Relaxed crystal structures

CaB2O4 (P21), no spin, relaxed in r2SCAN+U:
{"group": "P2_1", "cell": {"a": 7.404, "b": 7.641, "c": 4.442, "beta": 92.15}, "sites": [["Ca", "2a", 0.5051, 0.0035, 0.2497], ["Ca", "2a", 0.0331, 0.9971, 0.1903], ["B", "2a", 0.1915, 0.8287, 0.7128], ["B", "2a", 0.8057, 0.8332, 0.7433], ["B", "2a", 0.6994, 0.6636, 0.2359], ["B", "2a", 0.6827, 0.1652, 0.795], ["O", "2a", 0.2625, 0.1812, 0.4368], ["O", "2a", 0.7432, 0.3006, 0.5892], ["O", "2a", 0.3129, 0.4849, 0.3143], ["O", "2a", 0.2809, 0.9794, 0.8576], ["O", "2a", 0.1819, 0.2786, 0.934], ["O", "2a", 0.2172, 0.6745, 0.9077], ["O", "2a", 0.4896, 0.2117, 0.8561], ["O", "2a", 0.9937, 0.882, 0.6734]]}

Mn2B6O11 (P4bm), relaxed in r2SCAN+U:
{"group": "P4bm", "cell": {"a": 8.619, "c": 4.219}, "sites": [["Mn", "4c", 0.6806, 0.1806, 0.018], ["B", "8d", 0.2042, 0.0742, 0.5308], ["B", "4c", 0.1191, 0.6191, 0.0552], ["O", "8d", 0.2338, 0.0749, 0.1892], ["O", "8d", 0.0842, 0.1843, 0.6286], ["O", "4c", 0.1443, 0.6443, 0.6973], ["O", "2b", 0.5, 0, 0.1005]]}

MnB2O4 (Pbcn), relaxed in r2SCAN+U:
{"group": "Pbcn", "cell": {"a": 11.291, "b": 4.315, "c": 5.863}, "sites": [["Mn", "4c", 0, 0.3376, 0.25], ["B", "8d", 0.1919, 0.8221, 0.1014], ["O", "8d", 0.0838, 0.7122, 0.0641], ["O", "8d", 0.2063, 0.1428, 0.1246]]}
